Relaxed structures: R-3 Ba2BiSbO6(01-12) on C2/m Ga2O3(100)

1 cell of Ba2BiSbO6(01-12) on 2 of Ga2O3(100), with [2-1-10] along [001]; the film is strained by +1.1% and −4.3% in the plane and +1.5% along its normal. The learned potential PET-MAD placed the film on the substrate, for up to three pairs of terminations. DFT then relaxed up to 6 Å on each side of the interface, with the rest of the substrate held and the rest of the film rigid, and the same atoms of each slab alone.

The interface (10 Ba, 5 Bi, 32 Ga, 78 O and 5 Sb atoms), relaxed in r2SCAN+rVV10:
130
Lattice="0 5.807 0 -6.0793 0 0 0 0 60.48" pbc="T T F"
O -4.562 1.219 7.846
O -1.522 1.219 7.846
O -4.56 4.522 7.865
O -1.52 4.522 7.865
Ga -3.042 5.777 8.123
Ga -0.002 5.777 8.123
Ga -4.56 2.866 8.724
Ga -1.52 2.866 8.724
O -3.04 2.854 9.786
O 0 2.854 9.786
O -3.04 5.8 10.014
O 0 5.8 10.014
Ga -4.559 5.769 11.028
Ga -1.52 5.769 11.028
Ga -3.042 2.958 11.734
Ga -0.002 2.958 11.734
O -4.561 1.573 11.939
O -1.521 1.573 11.939
O -4.561 4.153 11.869
O -1.522 4.153 11.869
O -3.04 0.141 13.846
O 0 0.141 13.846
O -3.04 2.749 13.758
O 0 2.749 13.758
Ga -4.559 1.353 13.926
Ga -1.52 1.353 13.926
Ga -3.04 4.341 14.734
Ga 0 4.341 14.734
O -4.559 4.299 15.772
O -1.52 4.299 15.772
O -4.559 1.485 15.856
O -1.52 1.485 15.856
Ga -3.04 1.442 16.895
Ga 0 1.442 16.895
Ga -4.559 4.431 17.703
Ga -1.52 4.431 17.703
O -3.04 5.643 17.783
O 0 5.643 17.783
O -3.04 3.035 17.871
O 0 3.035 17.871
O -4.559 4.206 19.699
O -1.52 4.206 19.699
O -4.559 1.599 19.787
O -1.52 1.599 19.787
Ga -3.04 2.811 19.867
Ga 0 2.811 19.867
Ga -4.559 5.799 20.675
Ga -1.52 5.799 20.675
O -3.04 5.756 21.714
O 0 5.756 21.714
O -3.04 2.943 21.798
O 0 2.943 21.798
Ga -4.559 2.9 22.836
Ga -1.52 2.9 22.836
Ga -3.04 0.081 23.644
Ga 0 0.081 23.644
O -4.559 1.293 23.724
O -1.52 1.293 23.724
O -4.559 4.492 23.812
O -1.52 4.492 23.812
O -6.07 5.664 25.641
O -3.051 5.664 25.641
O -6.068 3.047 25.721
O -3.051 3.048 25.722
Ga -1.52 4.245 25.778
Ga -4.56 4.265 25.802
Ga -6.044 1.447 26.625
Ga -3.075 1.447 26.625
O -1.52 1.43 27.601
O -4.56 1.427 27.715
O -4.56 4.374 27.743
O -1.518 4.38 27.685
Ga -3.011 4.357 28.727
Ga -0.027 4.357 28.733
Ga -1.519 1.446 29.485
O -2.992 0.124 29.74
O -0.044 0.125 29.741
O -2.996 2.776 29.728
O -0.042 2.774 29.728
Ga -4.559 1.454 29.769
O -4.568 1.417 31.66
Ba -4.526 4.393 31.759
Bi -1.47 4.391 33.509
Sb -4.511 1.495 33.609
O -3.113 2.896 33.612
O -3.173 0.038 33.735
O -5.848 2.954 33.699
O -5.901 0.094 33.806
Ba -1.46 1.485 35.609
O -4.454 1.592 35.606
O -1.534 4.292 35.691
Ba -4.481 4.406 35.69
O -2.677 0.191 37.696
O -5.966 5.575 37.651
Bi -4.529 1.519 37.812
Sb -1.49 4.423 37.812
O -0.301 2.849 37.929
O -3.093 3.271 37.975
O -1.446 4.598 39.817
Ba -1.506 1.529 39.97
Ba -4.565 4.413 39.991
O -4.625 1.344 40.143
O -2.978 2.671 41.986
O -5.769 3.094 42.032
Sb -4.582 1.519 42.148
Bi -1.542 4.423 42.148
O -0.105 0.367 42.31
O -3.393 5.752 42.265
O -4.538 1.694 44.152
Ba -1.577 1.51 44.326
Ba -4.598 4.432 44.305
O -1.637 4.247 44.478
O -6.07 5.575 46.322
O -2.782 0.191 46.367
Bi -4.634 1.519 46.483
Sb -1.594 4.423 46.483
O -0.406 2.849 46.6
O -3.197 3.271 46.645
Ba -4.693 4.443 48.596
O -1.535 4.594 48.573
O -4.746 1.393 48.71
Ba -1.618 1.543 48.682
O -3.257 2.946 50.404
O -5.995 3.019 50.52
O -3.331 0.053 50.625
Sb -4.655 1.54 50.725
O -6.061 0.124 50.756
Bi -1.624 4.437 50.753
Ba -4.641 4.378 52.495
O -4.579 1.758 52.635

The strained slab of R-3 Ba2BiSbO6(01-12) alone (10 Ba, 5 Bi, 30 O and 5 Sb atoms), relaxed in r2SCAN+rVV10:
50
Lattice="0 5.807 0 -6.0793 0 0 0 0 34.56" pbc="T T F"
O -4.566 1.271 6.809
Ba -4.514 4.476 6.946
Sb -4.509 1.505 8.714
O -3.111 2.929 8.689
Bi -1.464 4.418 8.668
O -5.837 2.992 8.787
O -3.163 0.03 8.93
O -5.908 0.094 9.014
Ba -1.464 1.497 10.748
O -4.444 1.647 10.722
O -1.532 4.274 10.836
Ba -4.48 4.409 10.835
O -2.678 0.197 12.828
O -5.966 5.581 12.783
Bi -4.529 1.525 12.944
Sb -1.49 4.428 12.944
O -0.302 2.854 13.061
O -3.093 3.276 13.106
O -1.446 4.603 14.949
Ba -1.506 1.534 15.102
Ba -4.565 4.419 15.123
O -4.625 1.349 15.275
O -2.979 2.677 17.118
O -5.77 3.1 17.163
Sb -4.582 1.525 17.28
Bi -1.542 4.428 17.28
O -0.105 0.373 17.442
O -3.394 5.758 17.397
O -4.538 1.7 19.284
Ba -4.598 4.438 19.437
Ba -1.578 1.515 19.458
O -1.637 4.253 19.61
O -2.782 0.197 21.499
O -6.071 5.581 21.453
Bi -4.634 1.525 21.615
Sb -1.595 4.428 21.615
O -0.406 2.854 21.732
O -3.197 3.276 21.777
Ba -4.693 4.449 23.728
O -1.535 4.6 23.705
O -4.746 1.399 23.841
Ba -1.618 1.549 23.814
O -3.257 2.951 25.537
O -5.996 3.025 25.652
O -3.332 0.058 25.757
O -6.061 0.13 25.888
Sb -4.656 1.546 25.857
Bi -1.624 4.443 25.885
Ba -4.641 4.384 27.627
O -4.579 1.764 27.766

The interface (10 Ba, 5 Bi, 32 Ga, 78 O and 5 Sb atoms), relaxed in r2SCAN+rVV10:
130
Lattice="0 5.807 0 -6.0793 0 0 0 0 60.48" pbc="T T F"
O -4.562 1.219 7.744
O -1.522 1.219 7.744
O -4.56 4.522 7.762
O -1.52 4.522 7.762
Ga -3.042 5.777 8.021
Ga -0.002 5.777 8.021
Ga -4.56 2.866 8.621
Ga -1.52 2.866 8.621
O -3.04 2.854 9.683
O 0 2.854 9.683
O -3.04 5.8 9.911
O 0 5.8 9.911
Ga -4.559 5.769 10.926
Ga -1.52 5.769 10.926
Ga -3.042 2.958 11.632
Ga -0.002 2.958 11.632
O -4.561 1.573 11.836
O -1.521 1.573 11.836
O -4.561 4.153 11.767
O -1.522 4.153 11.767
O -3.04 0.141 13.744
O 0 0.141 13.744
O -3.04 2.749 13.655
O 0 2.749 13.655
Ga -4.559 1.353 13.823
Ga -1.52 1.353 13.823
Ga -3.04 4.341 14.631
Ga 0 4.341 14.631
O -4.559 4.299 15.67
O -1.52 4.299 15.67
O -4.559 1.485 15.754
O -1.52 1.485 15.754
Ga -3.04 1.442 16.793
Ga 0 1.442 16.793
Ga -4.559 4.431 17.6
Ga -1.52 4.431 17.6
O -3.04 5.643 17.68
O 0 5.643 17.68
O -3.04 3.035 17.768
O 0 3.035 17.768
O -4.559 4.206 19.597
O -1.52 4.206 19.597
O -4.559 1.599 19.685
O -1.52 1.599 19.685
Ga -3.04 2.811 19.765
Ga 0 2.811 19.765
Ga -4.559 5.799 20.573
Ga -1.52 5.799 20.573
O -3.04 5.756 21.611
O 0 5.756 21.611
O -3.04 2.943 21.695
O 0 2.943 21.695
Ga -4.559 2.9 22.734
Ga -1.52 2.9 22.734
Ga -3.04 0.081 23.542
Ga 0 0.081 23.542
O -4.559 1.293 23.622
O -1.52 1.293 23.622
O -4.559 4.492 23.71
O -1.52 4.492 23.71
O -3.02 5.661 25.533
O -0.018 5.662 25.531
O -3.02 3.085 25.608
O -0.018 3.085 25.601
Ga -4.559 4.265 25.717
Ga -1.518 4.292 25.722
Ga -2.952 1.467 26.45
Ga -0.084 1.469 26.444
O -4.559 1.425 27.312
O -1.516 1.438 27.589
O -4.56 4.362 27.66
O -1.518 4.384 27.696
Ga -6.074 4.375 28.732
Ga -3.044 4.368 28.727
Ga -4.568 1.508 29.102
O -5.979 0.199 29.644
O -3.13 0.195 29.631
O -6.011 2.736 29.638
O -3.113 2.731 29.638
Ga -1.506 1.447 29.789
O -1.586 1.354 31.718
Ba -4.4 1.147 31.96
Bi -4.47 4.044 33.64
Sb -1.428 1.163 33.661
O -2.876 5.607 33.743
O -6.023 5.653 33.652
O -6.065 2.508 33.88
O -2.913 2.469 33.974
O -1.376 0.998 35.681
Ba -1.412 4.047 35.683
Ba -4.465 1.143 35.809
O -4.545 4.177 35.797
O -2.892 2.883 37.742
O -5.683 2.46 37.788
Bi -1.455 1.132 37.904
Sb -4.495 4.035 37.904
O -3.307 5.609 38.021
O -0.018 5.187 38.066
O -4.451 3.86 39.908
Ba -4.511 1.122 40.062
Ba -1.491 4.045 40.082
O -1.551 1.307 40.235
O -2.695 5.363 42.123
O -5.984 5.786 42.078
Sb -1.508 1.131 42.239
Bi -4.547 4.035 42.239
O -3.11 2.284 42.402
O -0.319 2.706 42.356
O -1.464 0.957 44.244
Ba -4.583 1.141 44.418
Ba -1.523 4.026 44.397
O -4.643 4.21 44.57
O -2.996 2.883 46.413
O -5.787 2.46 46.459
Bi -1.56 1.132 46.575
Sb -4.6 4.035 46.575
O -0.123 5.187 46.737
O -3.411 5.609 46.692
Ba -4.628 1.121 48.686
O -4.524 3.877 48.659
O -1.716 1.276 48.812
Ba -1.612 4.031 48.786
O -0.087 5.628 50.486
O -3.027 5.519 50.634
O -0.162 2.494 50.681
Sb -1.622 1.107 50.831
Bi -4.641 4.013 50.829
O -3.179 2.362 50.883
Ba -4.898 1.069 52.594
O -1.338 0.997 52.729

The strained slab of R-3 Ba2BiSbO6(01-12) alone (10 Ba, 5 Bi, 30 O and 5 Sb atoms), relaxed in r2SCAN+rVV10:
50
Lattice="0 5.807 0 -6.0793 0 0 0 0 34.56" pbc="T T F"
O -1.708 1.235 6.809
Ba -4.232 1.155 6.943
O -5.92 5.673 8.627
Sb -1.396 1.124 8.697
Bi -4.443 4.024 8.689
O -6.058 2.514 8.858
O -2.857 5.547 8.864
O -2.928 2.418 9.049
O -1.287 0.968 10.707
Ba -1.399 4.005 10.726
Ba -4.471 1.113 10.841
O -4.572 4.143 10.844
O -5.684 2.429 12.827
O -2.893 2.852 12.781
Bi -1.456 1.101 12.943
Sb -4.496 4.005 12.943
O -0.02 5.157 13.105
O -3.308 5.579 13.06
O -4.452 3.83 14.947
Ba -4.512 1.092 15.1
Ba -1.492 4.014 15.121
O -1.552 1.277 15.274
O -5.985 5.756 17.117
O -2.696 5.333 17.162
Sb -1.509 1.101 17.278
Bi -4.548 4.005 17.278
O -3.112 2.253 17.44
O -0.321 2.675 17.395
O -1.465 0.926 19.283
Ba -1.525 3.995 19.436
Ba -4.584 1.111 19.457
O -4.644 4.18 19.609
O -5.788 2.429 21.497
O -2.998 2.852 21.452
Bi -1.561 1.101 21.614
Sb -4.601 4.005 21.614
O -3.413 5.579 21.731
O -0.124 5.157 21.776
Ba -4.629 1.091 23.724
O -4.526 3.846 23.697
Ba -1.613 4.001 23.825
O -1.718 1.246 23.851
O -0.089 5.598 25.524
O -0.163 2.463 25.72
O -3.028 5.489 25.673
Sb -1.624 1.077 25.869
O -3.18 2.331 25.921
Bi -4.642 3.982 25.868
Ba -4.899 1.038 27.633
O -1.34 0.967 27.768
